Relaxed point defects in AsCuAg2S4 (Pmn21)

Each is one defect in a periodic cell, named by the atoms that it adds and removes. Nearby atoms may have rearranged, and its site needn't be the most stable one. Unless it was free, the lattice is the bulk crystal's, which may come from another functional.

Ag in place of one S atom (Ag13As6Cu6S23, charge -3), loosely relaxed in r2SCAN:
48
Lattice="0 7.013 -6.4543 7.3872 0 -6.4543 -7.3872 -7.013 -6.4543" pbc="T T T"
S 0.055 -1.315 -17.196
Cu -0.393 0.54 -16.123
S -0.076 0.696 -13.923
S -3.795 1.02 -13.938
S 5.409 4.728 -13.569
S -2.054 -2.296 -13.543
S 1.952 -2.269 -13.413
Cu -3.832 -1.026 -12.977
Ag -1.506 -4.689 -12.932
As -0.079 -1.278 -12.895
Ag 1.733 2.184 -12.917
Ag -1.784 2.255 -12.885
S -0.016 -0.923 -10.71
S -3.659 -0.784 -10.681
S 3.768 -0.685 -10.743
S 3.615 6.359 -10.667
S -0.729 -4.469 -10.564
S -1.756 2.287 -10.356
S 1.855 2.331 -10.373
Ag 1.606 -4.611 -10.322
S 5.518 2.34 -10.308
As -3.664 1.267 -9.769
As -3.627 -5.598 -9.726
Cu 0.055 1.115 -9.693
As 3.691 1.258 -9.694
Ag -1.935 -2.379 -9.637
Ag 1.903 4.811 -9.628
Ag 5.321 4.887 -9.566
Ag -5.251 -2.314 -9.478
Ag 1.932 -1.889 -9.465
S -0.022 0.677 -7.454
S -3.594 1.095 -7.545
S 3.74 1.168 -7.463
S 2.283 -2.47 -7.161
S -2.194 -2.427 -7.175
S 1.893 4.589 -7.131
Ag -5.819 -4.68 -6.734
As -0.015 -1.462 -6.64
Cu -3.696 -0.91 -6.583
Cu 3.71 -0.847 -6.473
As -0.011 5.674 -6.547
Ag -1.596 2.342 -6.399
Ag 1.649 2.17 -6.285
S -0.066 -1.149 -4.381
S 1.708 2.281 -3.792
Cu -0.081 0.949 -3.499
Ag -2.021 -2.321 -3.188
S -0.036 0.584 -1.162

Cu in place of one S atom (Ag12As6Cu7S23, charge +1), loosely relaxed in r2SCAN:
48
Lattice="0 7.013 -6.4543 7.3872 0 -6.4543 -7.3872 -7.013 -6.4543" pbc="T T T"
S 0 -1.152 -17.167
Cu 0.138 1.033 -16.739
Cu -1.21 0.594 -14.572
S -3.428 0.793 -13.97
S 3.558 1.002 -13.956
S -1.798 -2.491 -13.461
S 1.734 -2.284 -13.546
S 5.533 4.695 -13.542
As -0.11 -1.021 -13.135
Cu -3.72 -1.307 -13.046
Ag 2.227 2.622 -12.688
Ag -1.456 -4.881 -12.646
S -0.099 -0.971 -10.9
S -3.754 -0.758 -10.76
S 3.732 6.181 -10.759
S 3.727 -0.759 -10.723
S 1.891 -4.619 -10.27
S -1.861 2.283 -10.29
S 1.891 2.306 -10.287
S 5.555 2.279 -10.321
S -1.746 -4.798 -10.082
Ag -1.982 -2.246 -9.757
Cu 0.04 1.039 -9.845
As -3.71 -5.916 -9.738
Ag 1.813 -2.067 -9.726
As -3.709 1.168 -9.705
As 3.737 1.175 -9.678
Ag 1.959 4.792 -9.573
Ag -5.352 -2.274 -9.548
Ag 5.363 4.725 -9.479
S -0.062 0.822 -7.511
S 3.824 1.086 -7.476
S -1.881 -2.191 -7.232
S 1.803 -2.198 -7.24
S 1.795 4.549 -7.087
Cu -3.769 -1.083 -6.557
Cu 3.672 -1.022 -6.613
As -0.036 -1.137 -6.516
As 0.014 5.733 -6.483
Ag -1.852 2.223 -6.363
Ag -5.822 -4.717 -6.286
Ag 1.78 2.082 -6.315
Ag -2.324 -4.395 -6.247
S -0.035 -1.116 -4.313
S 1.864 2.262 -3.82
Cu 0.002 0.984 -3.405
Ag -2.059 -2.287 -3.125
S 0.134 0.675 -1.064

Cu in place of one S atom (Ag12As6Cu7S23, charge -1), loosely relaxed in r2SCAN:
48
Lattice="0 7.013 -6.4543 7.3872 0 -6.4543 -7.3872 -7.013 -6.4543" pbc="T T T"
S 0.07 -1.071 -17.221
Cu 0.03 0.992 -16.37
S 0.111 0.821 -14.144
S -3.637 1.005 -13.899
S 1.921 -2.139 -13.799
S 5.597 4.854 -13.672
S -1.613 -2.222 -13.507
Cu -3.565 -1.091 -13.015
Ag 1.903 2.147 -13.007
As 0.23 -0.968 -12.793
Ag -1.472 2.155 -12.771
Cu -0.699 -3.327 -11.819
S 3.519 -0.757 -10.8
S -3.2 -0.748 -10.721
S 0.942 -4.064 -10.638
S 3.672 6.159 -10.634
S -2.026 -4.855 -10.369
S 1.858 2.274 -10.442
S -1.701 2.328 -10.289
S 5.542 2.227 -10.194
Ag -5.171 -2.065 -9.831
As -3.666 1.289 -9.798
As -3.858 -5.881 -9.654
As 3.648 1.156 -9.719
Ag 1.856 4.679 -9.58
Ag 5.468 4.72 -9.554
Ag -2.024 -2.452 -9.429
Ag 2.129 -2.298 -9.439
Cu 0.137 1.516 -9.311
S -3.44 1.111 -7.541
S 3.361 1.052 -7.536
S -0.353 0.694 -7.358
S 1.921 4.696 -7.073
S -1.749 -2.369 -6.968
S 2.026 -2.377 -6.972
Cu -3.62 -1.016 -6.793
Cu 3.775 -0.942 -6.475
As 0.089 5.851 -6.529
As 0.124 -1.269 -6.424
Ag 5.422 1.584 -6.359
Ag 1.29 2.294 -6.392
Ag -5.325 -4.558 -6.349
Ag -1.815 2.605 -6.191
S -0.077 -1.097 -4.226
S 1.757 2.33 -3.863
Ag -2.214 -2.298 -3.319
Cu 0.044 0.967 -3.306
S 0.145 0.805 -1.001

Cu in place of one S atom (Ag12As6Cu7S23, charge -3), loosely relaxed in r2SCAN:
48
Lattice="0 7.013 -6.4543 7.3872 0 -6.4543 -7.3872 -7.013 -6.4543" pbc="T T T"
S -0.038 -1.343 -17.211
Cu -0.258 0.584 -16.205
S -0.093 0.712 -13.986
S -3.82 1.063 -13.901
S 5.382 4.723 -13.579
S -2.082 -2.3 -13.522
S 1.93 -2.26 -13.491
Ag -1.513 -4.666 -12.931
As -0.076 -1.261 -12.945
Cu -3.826 -0.987 -12.944
Ag 1.685 2.209 -12.923
Ag -1.775 2.269 -12.883
S 0.018 -0.823 -10.778
S -3.644 -0.798 -10.657
S 3.682 -0.731 -10.724
S -0.365 -4.396 -10.642
S 3.65 6.399 -10.646
S -1.829 2.303 -10.352
S 1.874 2.364 -10.373
Cu 1.687 -4.775 -10.287
S 5.512 2.279 -10.327
As -3.613 -5.569 -9.684
As -3.72 1.245 -9.749
Cu 0.046 1.207 -9.703
As 3.673 1.221 -9.695
Ag -5.342 -2.291 -9.554
Ag -1.736 -2.328 -9.626
Ag 1.945 4.846 -9.608
Ag 5.235 4.778 -9.556
Ag 1.816 -2.107 -9.53
S -0.018 0.697 -7.47
S -3.631 1.095 -7.525
S 3.741 1.148 -7.465
S -2.212 -2.418 -7.206
S 2.237 -2.445 -7.162
S 1.906 4.602 -7.111
As -0.024 -1.443 -6.645
Cu -3.729 -0.921 -6.564
As -0.028 5.66 -6.562
Ag -5.81 -4.675 -6.507
Cu 3.692 -0.856 -6.45
Ag -1.621 2.336 -6.423
Ag 1.663 2.166 -6.28
S -0.057 -1.172 -4.377
S 1.723 2.263 -3.783
Cu -0.071 0.909 -3.445
Ag -2.053 -2.293 -3.197
S -0.022 0.595 -1.121

Cu in place of one As atom (Ag12As5Cu7S24, charge -4, atomic moments summing to 1.6 μB), loosely relaxed in r2SCAN:
48
Lattice="0 7.013 -6.4543 7.3872 0 -6.4543 -7.3872 -7.013 -6.4543" pbc="T T T"
S 0.049 -1.02 -17.213
Cu 0.048 1.071 -16.24
S -0.041 0.747 -14.039
S -3.662 0.95 -14.01
S 5.529 4.789 -13.65
S -1.832 -2.283 -13.552
S 1.921 -2.229 -13.613
Cu -3.708 -1.197 -13.143
Ag -1.75 -4.64 -12.909
Cu 0.004 -1.174 -12.883
Ag 1.606 2.18 -12.915
Ag -1.58 2.291 -12.901
S -3.583 -0.775 -10.833
S 3.579 -0.771 -10.679
S 3.704 6.174 -10.732
S -0.051 -1.199 -10.648
S -1.841 -4.744 -10.381
S 1.855 -4.694 -10.439
S 1.657 2.249 -10.376
S 5.789 2.394 -10.35
S -1.856 2.206 -10.348
Cu -0.065 0.873 -9.788
As 3.693 1.274 -9.762
As -3.642 -5.874 -9.734
As -3.741 1.15 -9.731
Ag 1.89 4.676 -9.679
Ag -5.254 -2.161 -9.574
Ag -1.936 -2.326 -9.522
Ag 1.799 -2.333 -9.526
Ag 5.416 4.771 -9.542
S -3.644 1.146 -7.469
S 3.687 1.06 -7.483
S -0.038 0.762 -7.448
S 1.793 4.683 -7.146
S 1.9 -2.346 -7.018
S -1.935 -2.228 -7.006
Cu 3.686 -1.017 -6.584
Ag -5.451 -4.581 -6.486
As -0.005 -1.208 -6.477
Cu -3.768 -0.916 -6.533
As -0.007 5.868 -6.501
Ag 1.726 2.237 -6.354
Ag -1.686 2.405 -6.359
S -0.071 -1.054 -4.257
S 1.902 2.265 -3.861
Ag -2.153 -2.369 -3.286
Cu 0.082 1.002 -3.304
S 0.044 0.834 -0.994

Cu in place of one As atom (Ag12As5Cu7S24, charge -2, atomic moments summing to 1.7 μB), loosely relaxed in r2SCAN:
48
Lattice="0 7.013 -6.4543 7.3872 0 -6.4543 -7.3872 -7.013 -6.4543" pbc="T T T"
S -0.003 -1.048 -17.192
Cu 0.012 1.075 -16.263
S -0.082 0.769 -14.042
S -3.658 0.967 -13.993
S -1.83 -2.279 -13.568
S 5.539 4.74 -13.604
S 1.929 -2.287 -13.546
Cu -3.706 -1.178 -13.145
Cu 0.052 -1.182 -12.959
Ag -1.702 -4.626 -12.875
Ag 1.574 2.176 -12.901
Ag -1.597 2.332 -12.912
S -3.636 -0.806 -10.785
S 3.686 6.237 -10.765
S 0.02 -1.119 -10.719
S 3.628 -0.786 -10.724
S -1.884 -4.718 -10.371
S 1.887 -4.731 -10.396
S -1.836 2.231 -10.358
S 1.851 2.263 -10.354
S 5.545 2.284 -10.314
Cu 0.022 0.936 -9.786
As -3.682 -5.845 -9.714
As -3.693 1.133 -9.738
As 3.697 1.165 -9.721
Ag -1.856 -2.265 -9.593
Ag 1.792 -2.325 -9.554
Ag 1.918 4.735 -9.643
Ag 5.356 4.772 -9.556
Ag -5.337 -2.172 -9.531
S -0.009 0.798 -7.46
S -3.69 1.124 -7.51
S 3.729 1.064 -7.514
S -1.869 -2.218 -7.074
S 1.795 4.685 -7.131
S 1.858 -2.324 -7.044
Cu -3.737 -0.961 -6.567
Cu 3.684 -1.028 -6.612
As 0.001 -1.174 -6.479
As -0.011 5.857 -6.48
Ag -5.489 -4.654 -6.437
Ag -1.724 2.324 -6.361
Ag 1.751 2.239 -6.343
S -0.06 -1.054 -4.269
S 1.865 2.304 -3.854
Cu 0.041 1.017 -3.298
Ag -2.104 -2.349 -3.224
S 0.024 0.815 -0.996

Cu in place of one As atom (Ag12As5Cu7S24, charge -3, atomic moments summing to 0.8 μB), loosely relaxed in r2SCAN:
48
Lattice="0 7.013 -6.4543 7.3872 0 -6.4543 -7.3872 -7.013 -6.4543" pbc="T T T"
S 0.032 -1.04 -17.202
Cu 0.049 1.078 -16.25
S -0.032 0.748 -14.035
S -3.671 0.944 -14.008
S -1.801 -2.288 -13.565
S 1.894 -2.256 -13.62
S 5.536 4.74 -13.602
Cu -3.697 -1.221 -13.202
Ag -1.686 -4.633 -12.872
Cu 0.019 -1.164 -12.861
Ag 1.615 2.199 -12.92
Ag -1.581 2.288 -12.915
S -3.576 -0.778 -10.869
S 3.694 6.215 -10.777
S 3.612 -0.771 -10.725
S -0.05 -1.162 -10.628
S -1.878 -4.739 -10.365
S 1.881 -4.692 -10.42
S -1.85 2.249 -10.357
S 1.819 2.247 -10.338
S 5.543 2.288 -10.278
Cu -0.019 0.94 -9.819
As -3.681 -5.859 -9.722
As -3.706 1.135 -9.745
As 3.678 1.169 -9.712
Ag 1.922 4.731 -9.672
Ag -5.247 -2.102 -9.569
Ag -1.942 -2.307 -9.533
Ag 1.809 -2.308 -9.549
Ag 5.377 4.806 -9.547
S -3.646 1.144 -7.486
S 3.721 1.072 -7.501
S -0.027 0.784 -7.446
S 1.793 4.663 -7.157
S 1.873 -2.33 -7.029
S -1.923 -2.236 -7.014
Cu 3.684 -1.021 -6.61
Cu -3.784 -0.948 -6.614
Ag -5.458 -4.605 -6.466
As -0.019 -1.193 -6.48
As -0.002 5.851 -6.493
Ag 1.727 2.224 -6.336
Ag -1.69 2.343 -6.318
S -0.073 -1.065 -4.261
S 1.871 2.3 -3.854
Cu 0.051 1.007 -3.311
Ag -2.14 -2.349 -3.222
S 0.044 0.815 -1.001

Cu in place of one As atom (Ag12As5Cu7S24, charge -5, atomic moments summing to 0.9 μB), loosely relaxed in r2SCAN:
48
Lattice="0 7.013 -6.4543 7.3872 0 -6.4543 -7.3872 -7.013 -6.4543" pbc="T T T"
S 0.086 -0.912 -17.235
Cu 0.062 1.124 -16.238
S -0.04 0.743 -14.043
S -3.643 0.937 -13.999
S 3.705 1.142 -13.917
S 5.53 4.886 -13.748
S 1.896 -2.244 -13.639
S -1.859 -2.302 -13.547
Cu -3.712 -1.19 -13.126
Ag -1.838 -4.681 -12.968
Cu -0.025 -1.184 -12.909
Ag -1.587 2.286 -12.894
Ag 1.554 2.143 -12.791
S -3.643 -0.782 -10.787
S -0.076 -1.236 -10.677
S 3.55 -0.668 -10.672
S 3.806 6.141 -10.719
S -1.807 -4.694 -10.414
S 1.873 -4.619 -10.416
S -1.887 2.176 -10.301
S 1.587 2.158 -10.286
As 3.714 1.412 -9.815
As -3.567 -5.882 -9.742
As -3.779 1.158 -9.722
Ag 2.023 4.593 -9.73
Ag -5.345 -2.311 -9.63
Cu -0.122 0.762 -9.643
Ag 5.414 4.635 -9.543
Ag -1.949 -2.298 -9.441
Ag 1.811 -2.221 -9.446
S 3.603 1.067 -7.547
S -0.083 0.705 -7.36
S 1.777 4.705 -7.164
S 1.934 -2.382 -6.969
S -2.013 -2.259 -6.957
Cu 3.686 -0.981 -6.599
Ag -5.414 -4.589 -6.473
Cu -3.839 -0.92 -6.496
As -0.011 5.904 -6.503
As -0.023 -1.275 -6.44
Ag 1.689 2.289 -6.391
Ag -1.814 2.485 -6.435
S -0.039 -1.135 -4.216
S -0.926 2.694 -4.169
S 1.94 2.148 -3.878
Ag -2.219 -2.371 -3.392
Cu 0.045 0.885 -3.252
S 0.036 0.876 -1.001

Cu in place of one As atom (Ag12As5Cu7S24, charge -1, atomic moments summing to 0.8 μB), relaxed in r2SCAN:
48
Lattice="0 7.013 -6.4543 7.3872 0 -6.4543 -7.3872 -7.013 -6.4543" pbc="T T T"
S -0.003 -1.046 -17.196
Cu 0.014 1.061 -16.248
S -0.065 0.744 -14.038
S -3.657 0.986 -13.996
S -1.822 -2.225 -13.581
S 5.552 4.754 -13.612
S 1.93 -2.26 -13.544
Cu -3.716 -1.164 -13.152
Ag -1.74 -4.583 -12.881
Cu 0.043 -1.185 -12.927
Ag 1.576 2.186 -12.905
Ag -1.596 2.314 -12.937
S -3.644 -0.824 -10.771
S 3.69 6.225 -10.758
S 0.026 -1.11 -10.704
S 3.634 -0.808 -10.725
S -1.882 -4.722 -10.372
S 1.884 -4.747 -10.382
S -1.845 2.215 -10.363
S 1.841 2.253 -10.366
S 5.522 2.273 -10.316
Cu 0.026 0.942 -9.771
As -3.689 -5.853 -9.722
As -3.69 1.12 -9.733
As 3.684 1.151 -9.714
Ag -1.856 -2.27 -9.606
Ag 1.816 -2.322 -9.576
Ag 1.912 4.728 -9.649
Ag 5.39 4.746 -9.575
Ag -5.352 -2.204 -9.537
S -0.025 0.802 -7.451
S -3.699 1.113 -7.502
S 3.735 1.067 -7.504
S 1.848 -2.32 -7.053
S -1.845 -2.245 -7.081
S 1.802 4.691 -7.138
Cu -3.703 -0.97 -6.556
Cu 3.678 -1.03 -6.607
As 0.003 -1.167 -6.469
As -0.009 5.871 -6.486
Ag -5.494 -4.636 -6.427
Ag 1.749 2.239 -6.354
Ag -1.749 2.344 -6.362
S -0.054 -1.038 -4.265
S 1.861 2.301 -3.863
Cu 0.033 1.035 -3.286
Ag -2.073 -2.361 -3.231
S 0.019 0.839 -0.986

As in place of one S atom (Ag12As7Cu6S23, charge -1), loosely relaxed in r2SCAN:
48
Lattice="0 7.013 -6.4543 7.3872 0 -6.4543 -7.3872 -7.013 -6.4543" pbc="T T T"
S -0.053 -1.138 -17.208
Cu 0 0.933 -16.287
S 0.022 0.755 -13.976
S -3.663 1.056 -13.987
S -1.824 -2.302 -13.551
S 1.816 -2.318 -13.582
S 5.536 4.726 -13.586
Cu -3.695 -1.05 -13.075
As 0.011 -1.173 -12.925
Ag 1.811 2.205 -12.855
Ag -1.665 -4.715 -12.818
Ag -1.652 2.25 -12.814
S 3.718 -0.718 -10.767
S 3.674 6.262 -10.762
S -0.005 -1.098 -10.725
S -3.62 -0.776 -10.74
As 1.721 -4.565 -10.36
S -1.842 -4.782 -10.315
S -1.812 2.241 -10.315
S 1.868 2.312 -10.337
S 5.562 2.314 -10.324
Cu 0.049 1.011 -9.83
As -3.755 1.222 -9.752
As -3.705 -5.821 -9.727
As 3.717 1.209 -9.728
Ag -2.025 -2.322 -9.583
Ag -5.38 -2.155 -9.608
Ag 2.078 -2.182 -9.575
Ag 5.273 4.74 -9.593
Ag 1.952 4.791 -9.617
S 0 0.753 -7.503
S -3.608 1.028 -7.522
S 3.715 1.092 -7.519
S -1.819 -2.322 -7.081
S 1.828 -2.305 -7.065
S 1.833 4.713 -7.114
Cu -3.717 -1.084 -6.655
Cu 3.673 -1.02 -6.621
As 0.001 -1.182 -6.469
As -0.015 5.832 -6.505
Ag -5.61 -4.863 -6.367
Ag 1.719 2.248 -6.359
Ag -1.695 2.31 -6.39
S -0.061 -1.068 -4.269
S 1.842 2.336 -3.861
Cu 0.038 1.041 -3.401
Ag -2.111 -2.352 -3.2
S -0.033 0.75 -1.082

As in place of one Ag atom (Ag11As7Cu6S24, charge +2), relaxed in r2SCAN:
48
Lattice="0 7.013 -6.4543 7.3872 0 -6.4543 -7.3872 -7.013 -6.4543" pbc="T T T"
S 0.007 -1.105 -17.174
Cu 0.027 1.012 -16.288
S -0.051 0.667 -13.92
S -3.649 0.972 -13.944
S 3.629 1.204 -13.7
S -1.799 -2.428 -13.564
S 1.907 -2.301 -13.582
S 5.567 4.805 -13.545
Cu -3.692 -1.219 -13.266
As 1.66 2.182 -13.048
As 0.019 -1.345 -12.902
Ag -1.736 -4.867 -12.761
Ag -1.808 2.341 -12.839
S -3.678 -0.716 -10.876
S -0.08 -1.146 -10.729
S 3.708 6.238 -10.714
S 3.743 -0.85 -10.638
S 1.882 2.201 -10.591
S -1.847 -4.728 -10.27
S 1.825 -4.686 -10.345
S -1.869 2.274 -10.301
S 5.617 2.259 -10.261
Cu 0.041 1.007 -9.946
As -3.744 1.183 -9.809
As -3.672 -5.852 -9.692
As 3.81 1.117 -9.721
Ag 1.906 4.699 -9.661
Ag -2.201 -2.257 -9.587
Ag -5.316 -2.208 -9.641
Ag 1.87 -2.24 -9.58
Ag 5.352 4.734 -9.607
S -0.17 0.794 -7.586
S 3.602 1.222 -7.541
S 1.791 4.619 -7.154
S -1.846 -2.254 -7.106
S 1.958 -2.04 -7.125
As 0.003 -1.134 -6.517
Cu -3.735 -0.953 -6.481
Cu 3.815 -0.808 -6.547
As 0.039 5.853 -6.471
Ag -5.563 -4.728 -6.411
Ag 1.51 2.176 -6.306
Ag -1.583 2.424 -6.283
S -0.005 -1.05 -4.319
S 1.904 2.307 -3.84
Cu 0.097 0.998 -3.327
Ag -1.893 -2.321 -3.13
S 0.036 0.787 -1.008

As in place of one Cu atom (Ag12As7Cu5S24, charge +2), loosely relaxed in r2SCAN:
48
Lattice="0 7.013 -6.4543 7.3872 0 -6.4543 -7.3872 -7.013 -6.4543" pbc="T T T"
S -0.117 -1.205 -17.179
As 0.033 0.991 -16.249
S -3.652 1.038 -13.996
S -0.037 0.77 -13.787
S 1.849 -2.31 -13.551
S 5.541 4.72 -13.594
S -1.851 -2.319 -13.536
Cu -3.74 -1.083 -13.125
Ag -1.661 -4.751 -12.897
As -0.002 -1.281 -12.886
Ag 1.857 2.25 -12.806
Ag -1.815 2.372 -12.81
S -3.774 -0.705 -10.788
S 3.756 -0.733 -10.771
S 3.682 6.278 -10.808
S -0.027 -1.161 -10.707
S -1.968 -4.644 -10.397
S 2.115 -4.499 -10.39
S -1.728 2.243 -10.32
S 1.872 2.27 -10.322
S 5.555 2.311 -10.315
Cu 0.085 0.931 -9.789
As -3.792 -5.854 -9.725
As -3.575 1.202 -9.716
As 3.727 1.191 -9.72
Ag -5.405 -2.225 -9.574
Ag -2.122 -2.144 -9.582
Ag 2.001 4.744 -9.643
Ag 5.122 4.697 -9.554
Ag 2.041 -2.041 -9.515
S -0.017 0.76 -7.486
S -3.65 1.061 -7.53
S 3.725 1.062 -7.522
S -1.84 -2.276 -7.122
S 1.812 -2.33 -7.085
S 1.823 4.669 -7.115
Cu 3.665 -1.066 -6.681
Cu -3.712 -1.037 -6.625
As -0.01 5.812 -6.596
As -0.002 -1.173 -6.467
Ag -5.617 -4.787 -6.377
Ag 1.737 2.211 -6.388
Ag -1.679 2.31 -6.358
S -0.015 -1.085 -4.275
S 1.828 2.328 -3.885
Cu 0.023 1.031 -3.396
Ag -2.042 -2.332 -3.209
S 0.035 0.776 -1.067
